Relaxed crystal structures

Rb2BaCl4 (I-42d), relaxed in PBE:
{"group": "I-42d", "cell": {"a": 9.644, "c": 9.825}, "sites": [["Ba", "4a", 0, 0, 0], ["Rb", "8d", 0.389, 0.25, 0.125], ["Cl", "16e", 0.0665, 0.3165, 0.9602]]}

Rb3LuCl6 (P21/c), relaxed in PBE:
{"group": "P2_1/n", "cell": {"a": 7.751, "b": 8.15, "c": 11.106, "beta": 89.94}, "sites": [["Lu", "2a", 0, 0, 0], ["Rb", "2d", 0, 0, 0.5], ["Rb", "4e", 0.5239, 0.9329, 0.2482], ["Cl", "4e", 0.1137, 0.0455, 0.2186], ["Cl", "4e", 0.7296, 0.1761, 0.0524], ["Cl", "4e", 0.1653, 0.265, 0.9321]]}

Rb2LuCl5 (C2/m), relaxed in PBE:
{"group": "C2/m", "cell": {"a": 16.64, "b": 7.45, "c": 9.398, "beta": 116.65}, "sites": [["Lu", "4i", 0.3116, 0, 0.23], ["Rb", "4i", 0.4586, 0.5, 0.2329], ["Rb", "4i", 0.1674, 0.5, 0.2654], ["Cl", "4e", 0.25, 0.25, 0], ["Cl", "4i", 0.4498, 0, 0.1744], ["Cl", "4i", 0.1465, 0, 0.1901], ["Cl", "8j", 0.362, 0.2502, 0.434]]}

CsRbCl2 (Fm-3m), relaxed in PBE:
{"group": "Fm-3m", "cell": {"a": 8.231}, "sites": [["Rb", "4a", 0, 0, 0], ["Cs", "4b", 0.5, 0.5, 0.5], ["Cl", "8c", 0.25, 0.25, 0.25]]}

Rb3LuCl6 (R-3c), relaxed in PBE:
{"group": "R-3c", "cell": {"a": 12.652, "c": 15.685}, "sites": [["Lu", "6b", 0, 0, 0], ["Rb", "18e", 0.3566, 0, 0.25], ["Cl", "36f", 0.1807, 0.0239, 0.0941]]}

Rb2LuCl5 (C2), relaxed in PBE:
{"group": "C2", "cell": {"a": 16.765, "b": 7.42, "c": 9.446, "beta": 116.89}, "sites": [["Lu", "4c", 0.3109, 0, 0.2253], ["Rb", "4c", 0.4651, 0.5105, 0.2395], ["Rb", "4c", 0.1674, 0.5221, 0.2716], ["Cl", "4c", 0.239, 0.2099, 0.9667], ["Cl", "4c", 0.4483, 0.0064, 0.1712], ["Cl", "4c", 0.1473, -0.0067, 0.1882], ["Cl", "4c", 0.3567, 0.2688, 0.4113], ["Cl", "4c", 0.3663, 0.7712, 0.4492]]}

Rb2LuCl5 (C2/m), relaxed in PBE:
{"group": "C2/m", "cell": {"a": 14.818, "b": 7.519, "c": 11.416, "beta": 117.71}, "sites": [["Lu", "4i", 0.0385, 0, 0.1998], ["Rb", "4i", 0.2693, 0.5, 0.3793], ["Rb", "4i", 0.8753, 0.5, 0.1402], ["Cl", "4g", 0, 0.2321, 0], ["Cl", "4i", 0.2305, 0, 0.2765], ["Cl", "4i", 0.8443, 0, 0.1359], ["Cl", "8j", 0.0668, 0.253, 0.3604]]}

Rb3LuCl6 (Fm-3m), relaxed in PBE:
{"group": "Fm-3m", "cell": {"a": 11.4}, "sites": [["Lu", "4a", 0, 0, 0], ["Rb", "4b", 0.5, 0.5, 0.5], ["Rb", "8c", 0.25, 0.25, 0.25], ["Cl", "24e", 0.2271, 0, 0]]}

Rb3LuCl6 (R-3), relaxed in PBE:
{"group": "R-3", "cell": {"a": 13.078, "c": 15.437}, "sites": [["Lu", "3a", 0, 0, 0], ["Lu", "3b", 0, 0, 0.5], ["Rb", "18f", 0.0454, 0.2717, 0.2032], ["Cl", "18f", 0.0221, 0.1762, 0.4052], ["Cl", "18f", 0.1753, 0.1462, 0.0983]]}
